Relaxed crystal structures

CaNiPd4Zn4 (P4/m), relaxed in r2SCAN:
{"group": "P4/m", "cell": {"a": 6.513, "c": 3.479}, "sites": [["Ca", "1a", 0, 0, 0], ["Zn", "4j", 0.4009, 0.2207, 0], ["Pd", "4k", 0.1151, 0.3247, 0.5], ["Ni", "1d", 0.5, 0.5, 0.5]]}

Sc2Ni2Pd7Zn7 (Cmmm), relaxed in r2SCAN:
{"group": "Cmmm", "cell": {"a": 12.069, "b": 12.041, "c": 3.516}, "sites": [["Zn", "2a", 0, 0, 0], ["Sc", "4g", 0.3307, 0, 0], ["Zn", "4i", 0, 0.3226, 0], ["Zn", "8p", 0.1557, 0.1646, 0], ["Pd", "4h", 0.1571, 0, 0.5], ["Ni", "4j", 0, 0.1658, 0.5], ["Pd", "2c", 0.5, 0, 0.5], ["Pd", "8q", 0.3331, 0.1726, 0.5]]}

SrNiPd4Zn4 (P4/m), relaxed in r2SCAN:
{"group": "P4/m", "cell": {"a": 6.662, "c": 3.498}, "sites": [["Sr", "1a", 0, 0, 0], ["Zn", "4j", 0.4016, 0.228, 0], ["Pd", "4k", 0.1229, 0.3366, 0.5], ["Ni", "1d", 0.5, 0.5, 0.5]]}
